Relaxed structures: Im-3m Ta(110) on Fm-3m ZrO2(110)

9 cells of Ta(110) on 4 of ZrO2(110), with [1-11] along [1-1-1]; the film is strained by +2.8% and +2.8% in the plane and −3.0% along its normal. The learned potential PET-MAD placed the film on the substrate, for up to three pairs of terminations. DFT then relaxed up to 6 Å on each side of the interface, with the rest of the substrate held and the rest of the film rigid, and the same atoms of each slab alone.

The interface (O88Ta45Zr44), relaxed in r2SCAN+rVV10:
177
Lattice="7.1852 5.0807 0 -7.1852 5.0807 0 0 0 43.2" pbc="T T F"
O -5.389 3.863 6.929
O -1.797 3.863 6.929
O 1.796 3.863 6.929
O 5.388 3.863 6.929
O -5.389 6.308 6.929
O -1.796 6.308 6.929
O 1.796 6.308 6.929
O 5.389 6.308 6.929
Zr -3.592 5.079 7.193
Zr 0.001 5.079 7.193
Zr 3.593 5.079 7.193
Zr 0.001 10.16 7.193
Zr -1.795 2.539 8.583
Zr 1.798 2.539 8.583
Zr -1.795 7.62 8.583
Zr 1.798 7.62 8.583
O 0.001 1.272 8.766
O -3.591 3.796 8.765
O 0.002 3.796 8.765
O 3.594 3.796 8.765
O -3.592 6.353 8.766
O 0.001 6.353 8.766
O 3.593 6.353 8.766
O 0.002 8.877 8.765
Zr 0 0 10.633
O -1.796 1.271 10.56
O 1.797 1.271 10.56
O -5.389 3.819 10.56
O -1.796 3.819 10.56
O 1.797 3.819 10.56
O 5.389 3.819 10.56
Zr -3.593 5.081 10.633
Zr 0 5.081 10.633
Zr 3.592 5.081 10.633
O -1.796 6.352 10.56
O 1.797 6.352 10.56
O 0 1.27 12.348
Zr -1.796 2.54 12.348
Zr 1.796 2.54 12.348
O -3.593 3.811 12.348
O 0 3.811 12.348
O 3.593 3.811 12.348
O -3.593 6.351 12.348
O 0 6.351 12.348
O 3.593 6.351 12.348
Zr -1.796 7.621 12.348
Zr 1.796 7.621 12.348
O 0 8.891 12.348
Zr 0 0 14.145
O -1.796 1.27 14.145
O 1.796 1.27 14.145
O -5.389 3.811 14.145
O -1.796 3.811 14.145
O 1.796 3.811 14.145
O 5.389 3.811 14.145
Zr -3.593 5.081 14.145
Zr 0 5.081 14.145
Zr 3.593 5.081 14.145
O -1.796 6.351 14.145
O 1.796 6.351 14.145
O 0 1.27 15.941
Zr -1.796 2.54 15.941
Zr 1.796 2.54 15.941
O -3.593 3.811 15.941
O 0 3.811 15.941
O 3.593 3.811 15.941
O -3.593 6.351 15.941
O 0 6.351 15.941
O 3.593 6.351 15.941
Zr -1.796 7.621 15.941
Zr 1.796 7.621 15.941
O 0 8.891 15.941
Zr 0 0 17.737
O -1.796 1.27 17.737
O 1.796 1.27 17.737
O -5.389 3.811 17.737
O -1.796 3.811 17.737
O 1.796 3.811 17.737
O 5.389 3.811 17.737
Zr -3.593 5.081 17.737
Zr 0 5.081 17.737
Zr 3.593 5.081 17.737
O -1.796 6.351 17.737
O 1.796 6.351 17.737
O 0 1.27 19.534
Zr -1.796 2.54 19.534
Zr 1.796 2.54 19.534
O -3.593 3.811 19.534
O 0 3.811 19.534
O 3.593 3.811 19.534
O -3.593 6.351 19.534
O 0 6.351 19.534
O 3.593 6.351 19.534
Zr -1.796 7.621 19.534
Zr 1.796 7.621 19.534
O 0 8.891 19.534
O -5.384 4.066 21.041
O -1.899 1.385 21.233
O -1.74 6.425 21.23
O 1.752 3.943 21.323
O 5.432 3.896 21.334
Zr -7.132 5.056 21.332
Zr 0.036 5.133 21.291
Zr 3.594 5.102 21.306
Zr -3.64 5.056 21.37
O 1.811 1.404 21.512
O -1.716 3.909 21.483
O 1.792 6.482 21.464
O -3.837 3.624 23.023
O 3.632 3.706 22.975
Zr -1.695 7.612 22.983
O 0.258 8.607 22.989
Zr -1.816 2.521 23.052
O -0.604 0.861 23.195
O -3.223 6.179 23.229
Zr 1.968 2.515 23.291
O -0.171 6.089 23.319
O 3.714 6.227 23.288
O 0.144 3.432 23.485
Zr 1.771 7.182 23.518
O -5.486 5.881 24.333
Zr -3.757 4.834 24.816
O -1.639 8.555 24.834
Zr 0.031 9.853 24.792
Zr 3.839 4.809 24.862
O -2.093 3.319 24.985
O 1.808 5.627 25.013
O 2.801 3.019 25.243
Zr -0.36 4.73 25.17
O 1.746 8.49 25.174
O 5.513 5.849 25.74
O -2.057 5.867 25.835
Ta -2.304 2.403 26.982
Ta 3.014 2.976 27.191
Ta 2.135 5.758 27.194
Ta 1.631 8.596 27.28
Ta 5.484 4.534 27.429
Ta -0.862 6.898 27.408
Ta 0.933 1.103 27.571
Ta -3.175 5.204 27.597
Ta 0.023 3.928 27.795
Ta -0.896 1.758 29.613
Ta -4.019 2.87 29.577
Ta 3.923 5.204 29.583
Ta 0.758 6.353 29.635
Ta -2.448 7.468 29.584
Ta -0.046 9.131 29.615
Ta 1.606 3.473 29.723
Ta -1.68 4.62 29.735
Ta -4.833 5.7 29.731
Ta 0.74 1.211 31.888
Ta -2.453 2.34 31.888
Ta 3.135 2.905 31.888
Ta -0.058 4.034 31.888
Ta 5.531 4.598 31.888
Ta -3.251 5.163 31.888
Ta 2.337 5.727 31.888
Ta -0.856 6.856 31.888
Ta 1.539 8.55 31.888
Ta -0.855 1.78 34.191
Ta -4.048 2.909 34.191
Ta 1.54 3.473 34.191
Ta -1.653 4.603 34.191
Ta 3.935 5.167 34.191
Ta -4.847 5.731 34.191
Ta 0.742 6.296 34.191
Ta -2.452 7.425 34.191
Ta -0.057 9.119 34.191
Ta 0.742 1.219 36.318
Ta -2.452 2.348 36.318
Ta 3.137 2.912 36.318
Ta -0.057 4.041 36.318
Ta 5.532 4.606 36.318
Ta -3.25 5.17 36.318
Ta 2.338 5.735 36.318
Ta -0.855 6.864 36.318
Ta 1.54 8.557 36.318

The strained slab of Im-3m Ta(110) alone (Ta45), relaxed in r2SCAN+rVV10:
45
Lattice="7.1852 5.0807 0 -7.1852 5.0807 0 0 0 22.4" pbc="T T F"
Ta 0.878 1.303 6.801
Ta -2.317 2.432 6.801
Ta 3.273 2.997 6.801
Ta 0.078 4.125 6.801
Ta 5.668 4.69 6.801
Ta -3.116 5.253 6.801
Ta 2.473 5.819 6.801
Ta -0.721 6.947 6.801
Ta 1.674 8.642 6.801
Ta -0.72 1.867 8.941
Ta -3.913 2.996 8.941
Ta 1.675 3.56 8.941
Ta -1.518 4.689 8.941
Ta 4.07 5.254 8.941
Ta -4.712 5.818 8.942
Ta 0.877 6.383 8.941
Ta -2.317 7.512 8.941
Ta 0.079 9.206 8.941
Ta 0.877 1.302 11.2
Ta -2.316 2.431 11.2
Ta 3.272 2.995 11.2
Ta 0.079 4.124 11.2
Ta 5.667 4.689 11.2
Ta -3.115 5.253 11.2
Ta 2.474 5.818 11.2
Ta -0.72 6.947 11.2
Ta 1.675 8.64 11.2
Ta -0.718 1.871 13.503
Ta -3.912 3 13.503
Ta 1.677 3.564 13.503
Ta -1.517 4.693 13.503
Ta 4.072 5.258 13.503
Ta -4.71 5.822 13.503
Ta 0.878 6.387 13.503
Ta -2.315 7.516 13.503
Ta 0.08 9.209 13.503
Ta 0.878 1.309 15.63
Ta -2.315 2.438 15.63
Ta 3.273 3.003 15.63
Ta 0.08 4.132 15.63
Ta 5.668 4.697 15.63
Ta -3.113 5.261 15.63
Ta 2.475 5.826 15.63
Ta -0.718 6.955 15.63
Ta 1.677 8.648 15.63
